Relaxed structures: Fm-3m TiC(100) on Fm-3m Cu(111)

3 cells of TiC(100) on 5 of Cu(111), with [001] along [1-21]; the film is strained by +1.1% and −2.8% in the plane and +0.7% along its normal. The learned potential PET-MAD placed the film on the substrate, for up to three pairs of terminations. DFT then relaxed up to 6 Å on each side of the interface, with the rest of the substrate held and the rest of the film rigid, and the same atoms of each slab alone.

The strained slab of Fm-3m TiC(100) alone (18 C and 18 Ti atoms), relaxed in r2SCAN+rVV10:
36
Lattice="0 4.3716 0 -6.3098 -2.1858 0 0 0 24" pbc="T T F"
C -4.555 1.143 6.551
C -0.349 1.143 6.552
C -2.452 3.329 6.552
Ti -4.555 -1.043 6.654
Ti -2.452 1.143 6.654
Ti -0.349 3.328 6.654
C -4.555 -1.043 8.737
C -2.452 1.143 8.737
C -0.349 3.328 8.737
Ti -4.555 1.143 8.77
Ti -0.349 1.143 8.77
Ti -2.452 3.329 8.77
Ti -4.555 -1.043 10.923
C -4.555 1.143 10.906
Ti -2.452 1.143 10.922
C -0.349 1.143 10.906
C -2.452 3.328 10.906
Ti -0.349 3.328 10.923
C -4.555 -1.044 13.091
Ti -4.555 1.143 13.082
C -2.452 1.142 13.091
Ti -0.348 1.143 13.082
Ti -2.452 3.329 13.082
C -0.349 3.328 13.091
Ti -4.556 -1.042 15.235
Ti -2.453 1.143 15.235
Ti -0.349 3.329 15.235
C -4.556 1.141 15.254
C -0.349 1.141 15.254
C -2.453 3.327 15.254
Ti -4.555 1.142 17.335
Ti -0.348 1.142 17.335
Ti -2.452 3.328 17.335
C -4.555 -1.043 17.439
C -2.452 1.143 17.439
C -0.348 3.328 17.439
